Relaxed structures: R-3m Ti5Al2C3(0001) on R-3m Sb2Te3(0001)

13 cells of Ti5Al2C3(0001) on 7 of Sb2Te3(0001), with [7-5-20] along [41-50]; the film is strained by +2.6% and +2.6% in the plane and −1.4% along its normal. The learned potential PET-MAD placed the film on the substrate, for up to three pairs of terminations. DFT then relaxed up to 6 Å on each side of the interface, with the rest of the substrate held and the rest of the film rigid, and the same atoms of each slab alone.

The interface (26 Al, 39 C, 42 Sb, 63 Te and 65 Ti atoms), relaxed in r2SCAN+rVV10:
235
Lattice="-2.141 11.1251 0 -8.5641 -7.4168 0 0 0 57.6" pbc="T T F"
Te -6.418 -3.708 6.714
Te -8.559 0 6.714
Te -4.277 0 6.714
Te -10.7 3.709 6.714
Te -6.418 3.709 6.714
Te -2.136 3.709 6.714
Te -4.277 7.417 6.714
Sb -8.56 -2.469 8.406
Sb -4.278 -2.469 8.406
Sb -6.419 1.239 8.406
Sb -2.137 1.239 8.406
Sb -8.56 4.948 8.406
Sb -4.278 4.948 8.406
Sb -2.137 8.656 8.406
Te -8.562 -4.942 10.378
Te -6.421 -1.234 10.378
Te -2.139 -1.234 10.378
Te -8.562 2.474 10.378
Te -4.28 2.474 10.378
Te -6.421 6.183 10.378
Te -2.139 6.183 10.378
Sb -6.423 -3.708 12.345
Sb -8.564 0 12.345
Sb -4.282 0 12.345
Sb 0 0 12.345
Sb -6.423 3.708 12.345
Sb -2.141 3.708 12.345
Sb -4.282 7.417 12.345
Te -8.564 -2.472 14.047
Te -4.282 -2.472 14.047
Te -6.423 1.236 14.047
Te -2.141 1.236 14.047
Te -8.564 4.944 14.047
Te -4.282 4.944 14.047
Te -2.141 8.653 14.047
Te -8.564 -4.945 17.075
Te -6.423 -1.236 17.075
Te -2.141 -1.236 17.075
Te -8.564 2.472 17.075
Te -4.282 2.472 17.075
Te -6.423 6.181 17.075
Te -2.141 6.181 17.075
Sb -6.423 -3.708 18.776
Sb -8.564 0 18.776
Sb -4.282 0 18.776
Sb 0 0 18.776
Sb -6.423 3.708 18.776
Sb -2.141 3.708 18.776
Sb -4.282 7.417 18.776
Te -8.564 -2.472 20.75
Te -4.282 -2.472 20.75
Te -6.423 1.236 20.75
Te -2.141 1.236 20.75
Te -8.564 4.944 20.75
Te -4.282 4.944 20.75
Te -2.141 8.653 20.75
Sb -8.564 -4.945 22.724
Sb -6.423 -1.236 22.724
Sb -2.141 -1.236 22.724
Sb -8.564 2.472 22.724
Sb -4.282 2.472 22.724
Sb -6.423 6.181 22.724
Sb -2.141 6.181 22.724
Te -6.423 -3.708 24.425
Te -8.564 0 24.425
Te -4.282 0 24.425
Te 0 0 24.425
Te -6.423 3.708 24.425
Te -2.141 3.708 24.425
Te -4.282 7.417 24.425
Te -8.564 -2.472 27.454
Te -4.282 -2.472 27.454
Te -6.423 1.236 27.454
Te -2.141 1.236 27.454
Te -8.564 4.944 27.454
Te -4.282 4.944 27.454
Te -2.141 8.653 27.454
Sb -8.564 -4.945 29.155
Sb -6.423 -1.236 29.155
Sb -2.141 -1.236 29.155
Sb -8.564 2.472 29.155
Sb -4.282 2.472 29.155
Sb -6.423 6.181 29.155
Sb -2.141 6.181 29.155
Te -6.406 -3.728 31.136
Te -4.281 0.005 31.099
Te -10.701 3.711 31.086
Te -6.426 3.686 31.129
Te -8.557 -0.004 31.299
Te -4.289 7.435 31.324
Te -2.142 3.69 31.398
Sb -8.521 4.95 32.814
Sb -4.359 -2.447 33.096
Sb -2.082 1.109 33.116
Sb -6.4 1.271 33.056
Sb -4.297 4.835 33.142
Sb -2.218 8.724 33.089
Sb -8.506 -2.435 33.154
Te -2.182 6.208 34.814
Te -8.517 -5.167 35.006
Te -8.459 2.59 35.029
Te -6.659 6.344 35.041
Te -2.36 -1.264 35.097
Te -6.266 -1.046 35.086
Te -4.189 2.188 35.07
Ti -6.23 -4.529 37.314
Ti -4.399 -1.94 37.255
Ti -2.6 0.633 37.271
Ti -5.711 0.91 37.275
Ti -7.047 3.789 37.306
Ti -10.141 4.053 37.297
Ti -7.535 -1.655 37.37
Ti -8.84 1.205 37.364
Ti -0.775 3.191 37.391
Ti -3.908 3.491 37.382
Ti -2.094 6.054 37.436
Ti -5.221 6.329 37.364
Ti -3.403 8.896 37.359
C -6.044 -2.714 38.316
C -1.097 -0.409 38.318
C -4.237 -0.134 38.295
C -7.356 0.152 38.34
C -2.431 2.43 38.344
C -5.567 2.726 38.328
C -5.06 8.143 38.328
C -7.866 -5.285 38.372
C -9.175 -2.42 38.364
C -8.67 3.012 38.364
C -3.745 5.295 38.37
C -6.878 5.582 38.362
C -1.918 7.864 38.363
Ti -4.57 -3.733 39.632
Ti -2.766 -1.17 39.624
Ti -5.865 -0.891 39.628
Ti -0.952 1.37 39.637
Ti -4.076 1.655 39.633
Ti -7.185 1.959 39.634
Ti -10.33 2.254 39.645
Ti -5.398 4.524 39.65
Ti -8.518 4.81 39.638
Ti -7.684 -3.468 39.652
Ti -8.997 -0.602 39.668
Ti -2.264 4.232 39.673
Ti -3.586 7.105 39.669
C -6.211 -4.509 40.918
C -4.399 -1.939 40.907
C -7.524 -1.657 40.916
C -2.592 0.626 40.91
C -5.717 0.911 40.91
C -8.845 1.201 40.918
C -0.776 3.191 40.92
C -3.91 3.476 40.917
C -7.036 3.765 40.92
C -10.164 4.05 40.919
C -2.095 6.048 40.919
C -5.227 6.334 40.919
C -3.414 8.905 40.915
Ti -7.859 -5.269 41.963
Ti -6.048 -2.702 41.963
Ti -9.177 -2.416 41.963
Ti -1.107 -0.42 41.963
Ti -4.236 -0.134 41.963
Ti -7.365 0.151 41.963
Ti -2.425 2.433 41.963
Ti -5.554 2.718 41.963
Ti -8.683 3.004 41.963
Ti -3.742 5.286 41.963
Ti -6.871 5.571 41.963
Ti -1.93 7.853 41.963
Ti -5.06 8.138 41.963
Al -4.566 -3.748 44.23
Al -7.695 -3.462 44.23
Al -2.754 -1.18 44.23
Al -5.883 -0.895 44.23
Al -9.012 -0.61 44.23
Al -0.942 1.387 44.23
Al -4.072 1.672 44.23
Al -7.201 1.957 44.23
Al -10.33 2.243 44.23
Al -2.26 4.24 44.23
Al -5.389 4.525 44.23
Al -8.518 4.81 44.23
Al -3.577 7.092 44.23
Ti -7.859 -5.269 46.454
Ti -6.047 -2.702 46.454
Ti -9.176 -2.417 46.454
Ti -1.106 -0.42 46.454
Ti -4.235 -0.135 46.454
Ti -7.365 0.151 46.454
Ti -2.424 2.433 46.454
Ti -5.553 2.718 46.454
Ti -8.682 3.003 46.454
Ti -3.741 5.285 46.454
Ti -6.87 5.57 46.454
Ti -1.93 7.853 46.454
Ti -5.059 8.138 46.454
C -6.211 -4.508 47.58
C -4.399 -1.941 47.58
C -7.529 -1.655 47.58
C -2.588 0.627 47.58
C -5.717 0.912 47.58
C -8.846 1.197 47.58
C -0.776 3.194 47.58
C -3.905 3.479 47.58
C -7.034 3.765 47.58
C -10.164 4.05 47.58
C -2.094 6.047 47.58
C -5.223 6.332 47.58
C -3.411 8.899 47.58
Ti -4.564 -3.747 48.719
Ti -7.693 -3.462 48.719
Ti -2.752 -1.18 48.719
Ti -5.881 -0.894 48.719
Ti -9.011 -0.609 48.719
Ti -0.941 1.388 48.719
Ti -4.07 1.673 48.719
Ti -7.199 1.958 48.719
Ti -10.328 2.243 48.719
Ti -2.258 4.24 48.719
Ti -5.387 4.526 48.719
Ti -8.517 4.811 48.719
Ti -3.576 7.093 48.719
Al -7.852 -5.268 50.917
Al -6.041 -2.701 50.917
Al -9.17 -2.416 50.917
Al -1.1 -0.419 50.917
Al -4.229 -0.134 50.917
Al -7.358 0.151 50.917
Al -2.417 2.434 50.917
Al -5.547 2.719 50.917
Al -8.676 3.004 50.917
Al -3.735 5.286 50.917
Al -6.864 5.571 50.917
Al -1.923 7.854 50.917
Al -5.053 8.139 50.917

The strained slab of R-3m Ti5Al2C3(0001) alone (26 Al, 39 C and 65 Ti atoms), relaxed in r2SCAN+rVV10:
130
Lattice="-2.141 11.1251 0 -8.5641 -7.4168 0 0 0 26.88" pbc="T T F"
Ti -6.21 -4.515 6.63
Ti -4.399 -1.947 6.63
Ti -7.528 -1.662 6.63
Ti -2.587 0.62 6.63
Ti -5.716 0.905 6.63
Ti -8.845 1.191 6.63
Ti -0.775 3.187 6.63
Ti -3.905 3.473 6.63
Ti -7.034 3.758 6.63
Ti -10.163 4.043 6.63
Ti -2.093 6.04 6.63
Ti -5.222 6.325 6.63
Ti -3.41 8.893 6.63
C -7.857 -5.275 7.606
C -6.045 -2.707 7.606
C -9.174 -2.422 7.606
C -1.104 -0.425 7.606
C -4.233 -0.14 7.606
C -7.362 0.145 7.606
C -2.422 2.427 7.606
C -5.551 2.713 7.606
C -8.68 2.998 7.606
C -3.739 5.28 7.606
C -6.868 5.565 7.606
C -1.928 7.847 7.606
C -5.057 8.132 7.606
Ti -4.562 -3.754 8.936
Ti -7.692 -3.468 8.936
Ti -2.751 -1.186 8.936
Ti -5.88 -0.901 8.936
Ti -9.009 -0.616 8.936
Ti -0.939 1.381 8.936
Ti -4.068 1.666 8.936
Ti -7.198 1.952 8.936
Ti -10.327 2.237 8.936
Ti -2.257 4.234 8.936
Ti -5.386 4.519 8.936
Ti -8.515 4.804 8.936
Ti -3.574 7.086 8.936
C -6.21 -4.515 10.2
C -4.398 -1.947 10.2
C -7.527 -1.662 10.2
C -2.586 0.62 10.2
C -5.716 0.905 10.2
C -8.845 1.19 10.2
C -0.775 3.187 10.2
C -3.904 3.472 10.2
C -7.033 3.758 10.2
C -10.162 4.043 10.2
C -2.092 6.04 10.2
C -5.222 6.325 10.2
C -3.41 8.893 10.2
Ti -7.857 -5.276 11.248
Ti -6.045 -2.709 11.248
Ti -9.175 -2.424 11.248
Ti -1.105 -0.427 11.248
Ti -4.234 -0.142 11.248
Ti -7.363 0.144 11.248
Ti -2.422 2.426 11.248
Ti -5.551 2.711 11.248
Ti -8.681 2.996 11.248
Ti -3.74 5.278 11.248
Ti -6.869 5.564 11.248
Ti -1.928 7.846 11.248
Ti -5.057 8.131 11.248
Al -4.563 -3.755 13.515
Al -7.692 -3.47 13.515
Al -2.752 -1.188 13.515
Al -5.881 -0.902 13.515
Al -9.01 -0.617 13.515
Al -0.94 1.38 13.515
Al -4.069 1.665 13.515
Al -7.198 1.95 13.515
Al -10.328 2.235 13.515
Al -2.257 4.232 13.515
Al -5.387 4.518 13.515
Al -8.516 4.803 13.515
Al -3.575 7.085 13.515
Ti -7.856 -5.277 15.739
Ti -6.045 -2.709 15.739
Ti -9.174 -2.424 15.739
Ti -1.104 -0.427 15.739
Ti -4.233 -0.142 15.739
Ti -7.362 0.143 15.739
Ti -2.421 2.425 15.739
Ti -5.551 2.711 15.739
Ti -8.68 2.996 15.739
Ti -3.739 5.278 15.739
Ti -6.868 5.563 15.739
Ti -1.927 7.845 15.739
Ti -5.056 8.13 15.739
C -6.209 -4.515 16.865
C -4.397 -1.948 16.865
C -7.526 -1.663 16.865
C -2.585 0.62 16.865
C -5.715 0.905 16.865
C -8.844 1.19 16.865
C -0.774 3.187 16.865
C -3.903 3.472 16.865
C -7.032 3.757 16.865
C -10.161 4.043 16.865
C -2.091 6.039 16.865
C -5.22 6.325 16.865
C -3.409 8.892 16.865
Ti -4.562 -3.754 18.005
Ti -7.691 -3.469 18.005
Ti -2.75 -1.187 18.005
Ti -5.879 -0.902 18.005
Ti -9.008 -0.616 18.005
Ti -0.938 1.38 18.005
Ti -4.067 1.666 18.005
Ti -7.197 1.951 18.005
Ti -10.326 2.236 18.005
Ti -2.256 4.233 18.005
Ti -5.385 4.518 18.005
Ti -8.514 4.803 18.005
Ti -3.573 7.086 18.005
Al -7.85 -5.276 20.202
Al -6.038 -2.708 20.202
Al -9.168 -2.423 20.202
Al -1.097 -0.426 20.202
Al -4.227 -0.141 20.202
Al -7.356 0.144 20.202
Al -2.415 2.426 20.202
Al -5.544 2.712 20.202
Al -8.674 2.997 20.202
Al -3.733 5.279 20.202
Al -6.862 5.564 20.202
Al -1.921 7.846 20.202
Al -5.05 8.131 20.202

The interface (26 Al, 39 C, 42 Sb, 63 Te and 65 Ti atoms), relaxed in r2SCAN+rVV10:
235
Lattice="-2.141 11.1251 0 -8.5641 -7.4168 0 0 0 57.6" pbc="T T F"
Te -6.418 -3.708 6.709
Te -8.559 0 6.709
Te -4.277 0 6.709
Te -10.7 3.709 6.709
Te -6.418 3.709 6.709
Te -2.136 3.709 6.709
Te -4.277 7.417 6.709
Sb -8.56 -2.469 8.401
Sb -4.278 -2.469 8.401
Sb -6.419 1.239 8.401
Sb -2.137 1.239 8.401
Sb -8.56 4.948 8.401
Sb -4.278 4.948 8.401
Sb -2.137 8.656 8.401
Te -8.562 -4.942 10.373
Te -6.421 -1.234 10.373
Te -2.139 -1.234 10.373
Te -8.562 2.474 10.373
Te -4.28 2.474 10.373
Te -6.421 6.183 10.373
Te -2.139 6.183 10.373
Sb -6.423 -3.708 12.34
Sb -8.564 0 12.34
Sb -4.282 0 12.34
Sb 0 0 12.34
Sb -6.423 3.708 12.34
Sb -2.141 3.708 12.34
Sb -4.282 7.417 12.34
Te -8.564 -2.472 14.041
Te -4.282 -2.472 14.041
Te -6.423 1.236 14.041
Te -2.141 1.236 14.041
Te -8.564 4.944 14.041
Te -4.282 4.944 14.041
Te -2.141 8.653 14.041
Te -8.564 -4.945 17.07
Te -6.423 -1.236 17.07
Te -2.141 -1.236 17.07
Te -8.564 2.472 17.07
Te -4.282 2.472 17.07
Te -6.423 6.181 17.07
Te -2.141 6.181 17.07
Sb -6.423 -3.708 18.771
Sb -8.564 0 18.771
Sb -4.282 0 18.771
Sb 0 0 18.771
Sb -6.423 3.708 18.771
Sb -2.141 3.708 18.771
Sb -4.282 7.417 18.771
Te -8.564 -2.472 20.745
Te -4.282 -2.472 20.745
Te -6.423 1.236 20.745
Te -2.141 1.236 20.745
Te -8.564 4.944 20.745
Te -4.282 4.944 20.745
Te -2.141 8.653 20.745
Sb -8.564 -4.945 22.719
Sb -6.423 -1.236 22.719
Sb -2.141 -1.236 22.719
Sb -8.564 2.472 22.719
Sb -4.282 2.472 22.719
Sb -6.423 6.181 22.719
Sb -2.141 6.181 22.719
Te -6.423 -3.708 24.42
Te -8.564 0 24.42
Te -4.282 0 24.42
Te 0 0 24.42
Te -6.423 3.708 24.42
Te -2.141 3.708 24.42
Te -4.282 7.417 24.42
Te -8.564 -2.472 27.449
Te -4.282 -2.472 27.449
Te -6.423 1.236 27.449
Te -2.141 1.236 27.449
Te -8.564 4.944 27.449
Te -4.282 4.944 27.449
Te -2.141 8.653 27.449
Sb -8.564 -4.945 29.15
Sb -6.423 -1.236 29.15
Sb -2.141 -1.236 29.15
Sb -8.564 2.472 29.15
Sb -4.282 2.472 29.15
Sb -6.423 6.181 29.15
Sb -2.141 6.181 29.15
Te -6.402 -3.674 31.13
Te -8.584 -0.073 31.072
Te -0.023 -0.008 31.149
Te -6.362 3.725 31.057
Te -4.351 7.409 31.079
Te -4.28 0.051 31.242
Te -2.111 3.704 31.179
Sb -8.427 4.596 32.893
Sb -1.984 8.635 32.917
Sb -2.258 1.347 33.05
Sb -4.156 -2.414 33.12
Sb -4.232 4.973 33.128
Sb -8.421 -2.633 33.186
Sb -7.831 1.85 33.582
Te -4.424 2.507 34.742
Te -6.36 6.142 34.816
Te -2.031 6.154 34.837
Te -8.379 -4.975 35.18
Te -6.308 -1.274 35.232
Te -2.183 -1.152 35.154
Te -9.025 2.567 36.107
Al -4.202 3.005 37.403
Al -5.602 6.013 37.436
Al -6.648 -4.897 37.507
Al -4.88 -2.334 37.471
Al -7.816 -2.109 37.483
Al -3.082 0.173 37.463
Al -0.244 0.229 37.503
Al -9.263 0.332 37.504
Al -6.127 0.482 37.504
Al -1.175 2.905 37.475
Al -7.008 3.523 37.508
Al -2.568 5.616 37.45
Al -3.836 8.516 37.493
Ti -6.441 -3.11 39.643
Ti -1.506 -0.84 39.645
Ti -4.628 -0.563 39.631
Ti -7.733 -0.27 39.641
Ti -2.798 2.006 39.584
Ti -5.919 2.294 39.617
Ti -9.06 2.59 39.579
Ti -0.997 4.606 39.6
Ti -4.148 4.865 39.58
Ti -7.259 5.17 39.617
Ti -2.332 7.439 39.615
Ti -5.465 7.732 39.603
Ti -8.243 -5.665 39.661
C -7.589 1.551 40.746
C -2.65 3.829 40.729
C -5.774 4.111 40.75
C -8.9 4.386 40.748
C -3.978 6.674 40.744
C -2.144 9.248 40.742
C -4.953 -4.156 40.762
C -8.089 -3.866 40.776
C -3.148 -1.598 40.773
C -6.268 -1.311 40.791
C -9.406 -1.02 40.757
C -1.33 0.976 40.765
C -4.448 1.255 40.755
Ti -6.597 -4.925 41.888
Ti -4.787 -2.36 41.893
Ti -7.927 -2.066 41.891
Ti -2.976 0.217 41.881
Ti -6.102 0.503 41.885
Ti -9.236 0.789 41.871
Ti -1.177 2.79 41.876
Ti -4.285 3.067 41.866
Ti -7.424 3.347 41.869
Ti -10.545 3.628 41.875
Ti -2.494 5.63 41.865
Ti -5.609 5.914 41.872
Ti -3.802 8.476 41.875
Al -8.244 -5.686 44.126
Al -6.432 -3.118 44.126
Al -1.492 -0.836 44.126
Al -4.621 -0.551 44.126
Al -7.75 -0.266 44.126
Al -2.809 2.016 44.126
Al -5.938 2.301 44.126
Al -9.068 2.587 44.126
Al -0.998 4.584 44.126
Al -4.127 4.869 44.126
Al -7.256 5.154 44.126
Al -2.315 7.436 44.126
Al -5.444 7.721 44.126
Ti -6.597 -4.925 46.393
Ti -4.785 -2.358 46.393
Ti -7.915 -2.073 46.393
Ti -2.974 0.209 46.393
Ti -6.103 0.495 46.393
Ti -9.232 0.78 46.393
Ti -1.162 2.777 46.393
Ti -4.291 3.062 46.393
Ti -7.421 3.347 46.393
Ti -10.55 3.633 46.393
Ti -2.48 5.629 46.393
Ti -5.609 5.915 46.393
Ti -3.797 8.482 46.393
C -4.95 -4.165 47.438
C -8.079 -3.88 47.438
C -3.139 -1.598 47.438
C -6.268 -1.312 47.438
C -9.397 -1.027 47.438
C -1.327 0.97 47.438
C -4.456 1.255 47.438
C -7.585 1.54 47.438
C -2.644 3.822 47.438
C -5.774 4.108 47.438
C -8.903 4.393 47.438
C -3.962 6.675 47.438
C -2.15 9.242 47.438
Ti -8.246 -5.686 48.691
Ti -6.434 -3.119 48.691
Ti -1.494 -0.837 48.691
Ti -4.623 -0.551 48.691
Ti -7.752 -0.266 48.691
Ti -2.811 2.016 48.691
Ti -5.94 2.301 48.691
Ti -9.069 2.587 48.691
Ti -0.999 4.583 48.691
Ti -4.129 4.869 48.691
Ti -7.258 5.154 48.691
Ti -2.317 7.436 48.691
Ti -5.446 7.721 48.691
C -6.597 -4.925 50.022
C -4.785 -2.358 50.022
C -7.914 -2.073 50.022
C -2.973 0.209 50.022
C -6.103 0.495 50.022
C -9.232 0.78 50.022
C -1.162 2.777 50.022
C -4.291 3.062 50.022
C -7.42 3.347 50.022
C -10.549 3.632 50.022
C -2.479 5.629 50.022
C -5.609 5.914 50.022
C -3.797 8.482 50.022
Ti -4.951 -4.164 50.962
Ti -8.08 -3.879 50.962
Ti -3.139 -1.597 50.962
Ti -6.269 -1.312 50.962
Ti -9.398 -1.027 50.962
Ti -1.328 0.97 50.962
Ti -4.457 1.256 50.962
Ti -7.586 1.541 50.962
Ti -2.645 3.823 50.962
Ti -5.775 4.108 50.962
Ti -8.904 4.393 50.962
Ti -3.963 6.676 50.962
Ti -2.151 9.243 50.962

The strained slab of R-3m Ti5Al2C3(0001) alone (26 Al, 39 C and 65 Ti atoms), relaxed in r2SCAN+rVV10:
130
Lattice="-2.141 11.1251 0 -8.5641 -7.4168 0 0 0 26.88" pbc="T T F"
Al -6.594 -4.912 6.667
Al -4.783 -2.344 6.667
Al -7.912 -2.059 6.667
Al -2.971 0.223 6.667
Al -6.1 0.508 6.667
Al -9.229 0.794 6.667
Al -1.159 2.79 6.667
Al -4.289 3.076 6.667
Al -7.418 3.361 6.667
Al -10.547 3.646 6.667
Al -2.477 5.643 6.667
Al -5.606 5.928 6.667
Al -3.795 8.496 6.667
Ti -8.242 -5.671 8.857
Ti -6.431 -3.104 8.857
Ti -1.49 -0.822 8.857
Ti -4.619 -0.537 8.857
Ti -7.748 -0.251 8.857
Ti -2.807 2.031 8.857
Ti -5.937 2.316 8.857
Ti -9.066 2.601 8.857
Ti -0.996 4.598 8.857
Ti -4.125 4.883 8.857
Ti -7.254 5.169 8.857
Ti -2.313 7.451 8.857
Ti -5.442 7.736 8.857
C -4.948 -4.15 10
C -8.078 -3.864 10
C -3.137 -1.582 10
C -6.266 -1.297 10
C -9.395 -1.012 10
C -1.325 0.985 10
C -4.454 1.27 10
C -7.583 1.556 10
C -2.643 3.838 10
C -5.772 4.123 10
C -8.901 4.408 10
C -3.96 6.69 10
C -2.149 9.258 10
Ti -6.595 -4.911 11.112
Ti -4.783 -2.344 11.112
Ti -7.913 -2.059 11.112
Ti -2.972 0.223 11.112
Ti -6.101 0.509 11.112
Ti -9.23 0.794 11.112
Ti -1.16 2.791 11.112
Ti -4.289 3.076 11.112
Ti -7.418 3.361 11.112
Ti -10.548 3.646 11.112
Ti -2.478 5.643 11.112
Ti -5.607 5.929 11.112
Ti -3.795 8.496 11.112
Al -8.242 -5.674 13.365
Al -6.43 -3.106 13.365
Al -1.489 -0.824 13.365
Al -4.618 -0.539 13.365
Al -7.748 -0.254 13.365
Al -2.807 2.028 13.365
Al -5.936 2.314 13.365
Al -9.065 2.599 13.365
Al -0.995 4.596 13.365
Al -4.124 4.881 13.365
Al -7.253 5.166 13.365
Al -2.313 7.448 13.365
Al -5.442 7.734 13.365
Ti -6.595 -4.913 15.632
Ti -4.783 -2.346 15.632
Ti -7.912 -2.06 15.632
Ti -2.971 0.222 15.632
Ti -6.101 0.507 15.632
Ti -9.23 0.792 15.632
Ti -1.16 2.789 15.632
Ti -4.289 3.074 15.632
Ti -7.418 3.359 15.632
Ti -10.547 3.645 15.632
Ti -2.477 5.642 15.632
Ti -5.607 5.927 15.632
Ti -3.795 8.494 15.632
C -4.948 -4.153 16.677
C -8.077 -3.868 16.677
C -3.136 -1.585 16.677
C -6.265 -1.3 16.677
C -9.395 -1.015 16.677
C -1.324 0.982 16.677
C -4.454 1.267 16.677
C -7.583 1.552 16.677
C -2.642 3.834 16.677
C -5.771 4.12 16.677
C -8.9 4.405 16.677
C -3.96 6.687 16.677
C -2.148 9.254 16.677
Ti -8.244 -5.674 17.93
Ti -6.432 -3.106 17.93
Ti -1.491 -0.824 17.93
Ti -4.62 -0.539 17.93
Ti -7.75 -0.254 17.93
Ti -2.809 2.028 17.93
Ti -5.938 2.313 17.93
Ti -9.067 2.599 17.93
Ti -0.997 4.596 17.93
Ti -4.126 4.881 17.93
Ti -7.255 5.166 17.93
Ti -2.315 7.448 17.93
Ti -5.444 7.733 17.93
C -6.594 -4.913 19.261
C -4.783 -2.346 19.261
C -7.912 -2.061 19.261
C -2.971 0.221 19.261
C -6.1 0.507 19.261
C -9.229 0.792 19.261
C -1.159 2.789 19.261
C -4.288 3.074 19.261
C -7.418 3.359 19.261
C -10.547 3.645 19.261
C -2.477 5.641 19.261
C -5.606 5.927 19.261
C -3.794 8.494 19.261
Ti -4.949 -4.152 20.201
Ti -8.078 -3.867 20.201
Ti -3.137 -1.585 20.201
Ti -6.266 -1.3 20.201
Ti -9.396 -1.014 20.201
Ti -1.325 0.983 20.201
Ti -4.455 1.268 20.201
Ti -7.584 1.553 20.201
Ti -2.643 3.835 20.201
Ti -5.772 4.12 20.201
Ti -8.901 4.406 20.201
Ti -3.961 6.688 20.201
Ti -2.149 9.255 20.201
